Relaxed structures: TiN(001) on SrO(110) (rock salt structure)

The metal film is strained to fit the substrate, and the learned potential PET-MAD placed it. DFT then relaxed the substrate's upper half and the film's two nearest planes, with the rest of the film rigid.

The interface (24 N, 15 O, 15 Sr and 24 Ti atoms), relaxed in r2SCAN+rVV10:
78
Lattice="3.6347 5.1403 0 -7.2695 5.1403 0 0 0 26.9775" pbc="T T F"
Sr -3.636 5.14 5.5
Sr -0.001 5.14 5.5
Sr 3.634 5.14 5.5
O -0.001 2.57 5.587
O -3.635 7.71 5.587
O 0 7.71 5.587
O -5.453 5.14 7.137
O -1.818 5.14 7.137
O 1.816 5.14 7.137
Sr -1.818 2.57 7.178
Sr 1.817 2.57 7.178
Sr -1.818 7.71 7.178
Sr 0 0 9.046
O -3.635 2.57 9.046
O 0 2.57 9.046
Sr -3.635 5.14 9.046
Sr 0 5.14 9.046
O -3.635 7.71 9.046
Sr -1.826 2.525 10.802
O -1.81 5.002 10.784
O 1.802 5.167 10.808
Sr -5.409 7.728 10.781
O -5.362 5.205 10.866
Sr -1.777 7.808 10.904
O -3.728 7.985 12.405
Sr 0.013 4.808 12.558
Sr -7.206 5.181 12.564
Sr -3.354 5.72 12.665
O -0.372 2.444 12.902
O -1.039 6.801 13.058
Ti -0.394 2.415 14.905
Ti -0.987 6.818 14.948
N -0.12 0.248 15.107
N -4.946 3.734 15.103
N -0.7 4.544 15.1
N -3.166 6.237 15.14
N -2.528 1.986 15.15
N 1.699 2.826 15.151
Ti -3.489 8.316 15.22
Ti -2.822 4.067 15.329
Ti 1.413 4.979 15.341
Ti -5.298 5.833 15.346
Ti -0.118 0.288 17.242
N -0.424 2.411 17.19
Ti -0.716 4.556 17.232
Ti -3.091 6.285 17.247
N -1.014 6.691 17.194
N -3.462 8.4 17.224
Ti -2.537 1.976 17.265
Ti 1.664 2.826 17.269
Ti -4.985 3.643 17.268
N -2.84 4.118 17.251
N 1.403 4.977 17.257
N -5.262 5.824 17.256
N -0.118 0.264 19.338
N -2.541 1.977 19.338
Ti -0.421 2.405 19.338
N 1.7 2.834 19.338
N -4.964 3.69 19.338
Ti -2.844 4.119 19.338
N -0.724 4.547 19.338
Ti 1.397 4.976 19.338
Ti -5.267 5.832 19.338
N -3.147 6.261 19.338
Ti -1.026 6.689 19.338
Ti -3.45 8.402 19.338
Ti -0.118 0.264 21.451
Ti -2.541 1.977 21.451
N -0.421 2.405 21.451
Ti 1.7 2.834 21.451
Ti -4.964 3.69 21.451
N -2.844 4.119 21.451
Ti -0.724 4.547 21.451
N 1.397 4.976 21.451
N -5.267 5.832 21.451
Ti -3.147 6.261 21.451
N -1.026 6.689 21.451
N -3.45 8.402 21.451

The substrate's slab alone (15 O and 15 Sr atoms), relaxed in r2SCAN+rVV10:
30
Lattice="3.6347 5.1403 0 -7.2695 5.1403 0 0 0 26.9775" pbc="T T F"
Sr -3.636 5.14 5.5
Sr -0.001 5.14 5.5
Sr 3.634 5.14 5.5
O -0.001 2.57 5.587
O -3.635 7.71 5.587
O 0 7.71 5.587
O -5.453 5.14 7.137
O -1.818 5.14 7.137
O 1.816 5.14 7.137
Sr -1.818 2.57 7.178
Sr 1.817 2.57 7.178
Sr -1.818 7.71 7.178
Sr 0 0 9.046
O -3.635 2.57 9.046
O 0 2.57 9.046
Sr -3.635 5.14 9.046
Sr 0 5.14 9.046
O -3.635 7.71 9.046
Sr -1.818 2.555 10.837
O -5.46 5.156 10.817
Sr -5.418 7.673 10.814
O -1.83 5.046 10.859
O 1.846 5.157 10.856
Sr -1.732 7.802 10.857
O -0.079 2.455 12.45
Sr -7.111 5.197 12.545
O -3.718 7.96 12.454
Sr 0.199 4.836 12.591
O -0.811 6.87 12.94
Sr -2.938 5.913 12.969

The substrate's slab alone (15 O and 15 Sr atoms), relaxed in r2SCAN+rVV10:
30
Lattice="3.6347 5.1403 0 -7.2695 5.1403 0 0 0 26.9775" pbc="T T F"
Sr -3.636 5.14 5.5
Sr -0.001 5.14 5.5
Sr 3.634 5.14 5.5
O -0.001 2.57 5.587
O -3.635 7.71 5.587
O 0 7.71 5.587
O -5.453 5.14 7.137
O -1.818 5.14 7.137
O 1.816 5.14 7.137
Sr -1.818 2.57 7.178
Sr 1.817 2.57 7.178
Sr -1.818 7.71 7.178
Sr 0 0 9.046
O -3.635 2.57 9.046
O 0 2.57 9.046
Sr -3.635 5.14 9.046
Sr 0 5.14 9.046
O -3.635 7.71 9.046
Sr -1.818 2.571 10.914
Sr 1.817 2.571 10.914
Sr -1.818 7.712 10.914
O -5.453 5.141 10.954
O -1.818 5.142 10.954
O 1.817 5.141 10.954
O -3.635 2.572 12.504
O -0.001 2.572 12.504
O -3.635 7.713 12.504
Sr -0.001 0.003 12.591
Sr -3.636 5.143 12.591
Sr -0.001 5.143 12.591

The strained film alone (24 N and 24 Ti atoms), relaxed in r2SCAN+rVV10:
48
Lattice="3.6347 5.1403 0 -7.2695 5.1403 0 0 0 26.9775" pbc="T T F"
N 0.054 0.853 14.834
N -2.369 2.566 14.834
N 1.871 3.423 14.834
N -4.792 4.28 14.834
N -0.552 5.136 14.834
N -2.975 6.85 14.834
Ti -0.249 2.994 14.977
Ti -2.672 4.708 14.977
Ti 1.569 5.564 14.977
Ti -5.095 6.421 14.977
Ti -0.855 7.278 14.977
Ti -3.278 8.991 14.977
N -0.249 2.994 16.939
N -2.672 4.708 16.939
N 1.568 5.564 16.939
N -5.095 6.421 16.939
N -0.855 7.278 16.939
N -3.278 8.991 16.939
Ti 0.054 0.853 16.968
Ti -2.369 2.566 16.968
Ti 1.871 3.423 16.968
Ti -4.792 4.28 16.968
Ti -0.552 5.136 16.968
Ti -2.975 6.85 16.968
N 0.053 0.852 19.049
N -2.37 2.565 19.049
Ti -0.249 2.994 19.049
N 1.871 3.422 19.049
N -4.793 4.279 19.049
Ti -2.673 4.707 19.049
N -0.552 5.136 19.049
Ti 1.568 5.564 19.049
Ti -5.096 6.421 19.049
N -2.975 6.849 19.049
Ti -0.855 7.277 19.049
Ti -3.278 8.991 19.049
Ti 0.053 0.852 21.162
Ti -2.37 2.565 21.162
N -0.249 2.994 21.162
Ti 1.871 3.422 21.162
Ti -4.793 4.279 21.162
N -2.673 4.707 21.162
Ti -0.552 5.136 21.162
N 1.568 5.564 21.162
N -5.096 6.421 21.162
Ti -2.975 6.849 21.162
N -0.855 7.277 21.162
N -3.278 8.991 21.162
